Relaxed structures: Au(001) on Sr-ended SrHfO3(101) (orthorhombic perovskite structure)

The metal film is strained to fit the substrate, and the learned potential PET-MAD placed it. DFT then relaxed the substrate's upper half and the film's two nearest planes, with the rest of the film rigid.

The substrate's slab alone (12 Hf, 36 O and 12 Sr atoms), relaxed in r2SCAN+rVV10:
60
Lattice="0 8.1393 0 -8.1563 0 0 0 0 30.7194" pbc="T T F"
O -6.122 2.038 5.5
O -1.865 6.107 5.634
O -4.033 4.129 5.71
O -4.033 8.087 5.711
Hf -6.05 0.064 5.914
Hf -6.05 4.012 5.914
Hf -2.015 4.103 5.939
Hf -2.015 8.111 5.94
O -8.111 0.047 6.132
O -2.011 2.037 6.118
O -8.111 4.029 6.132
O -6.13 6.108 6.062
Sr -4.105 6.106 7.646
Sr -8.143 6.106 7.68
O -5.844 0.319 7.849
Sr -8.049 2.038 7.773
O -5.843 3.756 7.849
Sr -3.907 2.037 7.861
O -2.255 4.36 7.866
O -2.254 7.851 7.866
O -1.764 2.035 9.518
O -5.722 6.105 9.631
O -8.105 4.385 9.659
O -8.106 7.824 9.66
Hf -6.075 0.005 9.916
Hf -1.977 0.008 9.923
Hf -6.074 4.066 9.915
Hf -1.978 4.063 9.923
O -6.416 2.035 10.115
O -4.029 0.301 10.154
O -4.029 3.768 10.154
O -2.215 6.104 10.237
Sr -4.144 6.105 11.825
Sr -0.018 6.105 11.783
O -1.747 0.316 11.934
O -1.747 3.755 11.934
O -6.29 4.372 11.94
O -6.291 7.838 11.941
Sr -3.909 2.035 11.977
Sr -8.016 2.035 12.051
O -5.757 2.035 13.694
O -1.584 6.105 13.735
O -4.02 4.447 13.787
O -4.02 7.763 13.787
Hf -1.986 0.013 14.013
Hf -6.056 4.091 14.028
Hf -1.986 4.058 14.013
Hf -6.056 8.119 14.028
O -8.094 0.373 14.178
O -2.408 2.035 14.175
O -8.094 3.698 14.178
O -6.368 6.105 14.372
Sr -4.003 6.105 15.809
Sr -0.236 6.105 15.838
Sr -4.096 2.036 15.936
O -5.875 0.348 16.026
Sr -7.787 2.035 15.951
O -5.875 3.724 16.026
O -2.112 4.402 16.007
O -2.112 7.808 16.007

The strained film alone (32 Au atoms), relaxed in r2SCAN+rVV10:
32
Lattice="0 8.1393 0 -8.1563 0 0 0 0 30.7194" pbc="T T F"
Au -8.006 2.006 18.266
Au -3.927 2.006 18.266
Au -5.967 4.041 18.266
Au -1.888 4.041 18.266
Au -8.006 6.075 18.266
Au -3.927 6.075 18.266
Au -5.967 8.11 18.266
Au -1.888 8.11 18.266
Au -5.965 2.007 20.328
Au -1.887 2.007 20.328
Au -8.004 4.042 20.328
Au -3.926 4.042 20.328
Au -5.965 6.077 20.328
Au -1.887 6.077 20.328
Au -8.004 8.112 20.328
Au -3.926 8.112 20.328
Au -8 2.012 22.402
Au -3.922 2.012 22.402
Au -5.961 4.047 22.402
Au -1.883 4.047 22.402
Au -8 6.082 22.402
Au -3.922 6.082 22.402
Au -5.961 8.117 22.402
Au -1.883 8.117 22.402
Au -5.961 2.012 24.452
Au -1.883 2.012 24.452
Au -8 4.047 24.452
Au -3.922 4.047 24.452
Au -5.961 6.082 24.452
Au -1.883 6.082 24.452
Au -8 8.117 24.452
Au -3.922 8.117 24.452
